Relaxed point defects in FeMn2Cr5N8 (P4/mmm)

Each is one defect in a periodic cell, named by the atoms that it adds and removes. Nearby atoms may have rearranged, and its site needn't be the most stable one. Unless it was free, the lattice is the bulk crystal's, which may come from another functional.

One N vacancy (Cr40Fe8Mn16N63, net moment 1.7 μB), relaxed in r2SCAN:
127
Lattice="-5.8761 -5.8761 0 8.7846 -2.9085 0 23.4454 0.0592 16.7675" pbc="T T T"
N 1.581 -7.282 0
Fe -2.96 -5.854 0
Fe -0.015 -5.861 0
Fe 2.931 -5.869 0
N 4.344 -4.519 0
N -1.611 -4.441 0
N 1.418 -4.356 0
Fe -2.891 -2.891 0
Fe -0.002 -2.936 0
Fe 2.923 -2.923 0
Fe 5.849 -2.911 0
N -1.469 -1.469 0
N 4.428 -1.49 0
N 1.503 -1.327 0
Fe -0.047 -0.047 0
Mn 7.304 -7.302 2.115
N -0.015 -5.861 2.148
N 2.926 -5.864 2.145
Mn 1.451 -4.39 2.101
Mn 4.392 -4.389 2.115
Mn 7.316 -4.378 2.131
Mn 10.24 -4.366 2.115
N 2.923 -2.923 2.148
N 11.706 -2.891 2.145
Mn 4.395 -1.457 2.101
Mn 7.327 -1.453 2.115
Mn 4.378 -7.316 2.169
N 5.831 -5.862 2.166
N 8.774 -5.836 2.161
N 5.857 -2.919 2.161
N 8.8 -2.893 2.166
N 7.307 -7.309 4.223
N 10.24 -7.302 4.218
Cr 2.918 -5.856 4.228
Cr 5.849 -5.844 4.238
Cr 8.779 -5.841 4.226
Cr 11.708 -5.832 4.22
N 4.384 -4.386 4.223
N 7.316 -4.378 4.216
N 10.248 -4.369 4.223
N 13.176 -4.362 4.218
Cr 5.852 -2.914 4.226
Cr 8.782 -2.911 4.238
Cr 11.714 -2.899 4.228
Cr 14.646 -2.894 4.22
N 7.324 -1.446 4.223
N 10.254 -1.439 4.25
Cr 10.239 -7.301 6.299
Cr 13.169 -7.293 6.303
N 5.848 -5.846 6.312
N 8.777 -5.839 6.308
N 11.708 -5.832 6.306
N 14.639 -5.825 6.308
Cr 7.316 -4.378 6.307
Cr 10.247 -4.371 6.303
Cr 13.177 -4.363 6.299
Cr 16.107 -4.354 6.303
N 8.784 -2.909 6.312
N 11.717 -2.902 6.309
N 14.646 -2.894 6.306
N 17.575 -2.885 6.309
Cr 10.254 -1.439 6.311
Cr 13.185 -1.433 6.303
N 13.169 -7.293 8.384
Cr 8.779 -5.841 8.384
Cr 11.708 -5.832 8.384
Cr 14.637 -5.823 8.384
N 7.316 -4.378 8.384
N 10.247 -4.371 8.384
N 13.177 -4.363 8.384
N 16.107 -4.355 8.384
Cr 8.785 -2.908 8.384
Cr 11.717 -2.903 8.384
Cr 14.646 -2.894 8.384
Cr 17.575 -2.884 8.384
N 10.254 -1.439 8.384
N 13.185 -1.432 8.384
N 16.115 -1.424 8.384
Cr 11.722 0.029 8.384
Cr 13.169 -7.293 10.465
Cr 16.1 -7.286 10.46
N 8.777 -5.839 10.46
N 11.708 -5.832 10.462
N 14.639 -5.825 10.46
N 17.568 -5.818 10.455
Cr 10.247 -4.371 10.465
Cr 13.177 -4.363 10.468
Cr 16.107 -4.354 10.465
Cr 19.038 -4.348 10.457
N 11.717 -2.902 10.459
N 14.646 -2.894 10.462
N 17.575 -2.885 10.459
N 20.508 -2.878 10.455
Cr 13.185 -1.433 10.465
Cr 16.115 -1.425 10.468
N 19.032 -7.278 12.545
Cr 11.708 -5.832 12.547
Cr 14.636 -5.822 12.542
Cr 17.567 -5.819 12.53
Cr 20.498 -5.808 12.54
N 13.176 -4.362 12.549
N 16.109 -4.354 12.545
N 19.038 -4.348 12.518
N 21.968 -4.342 12.545
Cr 14.646 -2.894 12.547
Cr 17.578 -2.888 12.54
Cr 20.51 -2.877 12.53
Cr 23.44 -2.874 12.542
N 16.116 -1.426 12.549
N 19.044 -1.418 12.545
N 16.1 -7.286 12.552
N 14.642 -5.828 14.607
N 17.585 -5.801 14.602
N 20.49 -5.8 14.623
N 23.431 -5.802 14.619
Mn 19.038 -4.348 14.599
N 17.586 -2.896 14.623
N 20.492 -2.895 14.602
N 23.435 -2.868 14.607
N 26.369 -2.864 14.619
Mn 21.976 -1.41 14.636
Mn 19.024 -7.275 14.653
Mn 21.964 -7.274 14.666
Mn 16.112 -4.362 14.653
Mn 21.965 -4.334 14.653
Mn 24.897 -4.33 14.666
Mn 19.052 -1.421 14.653
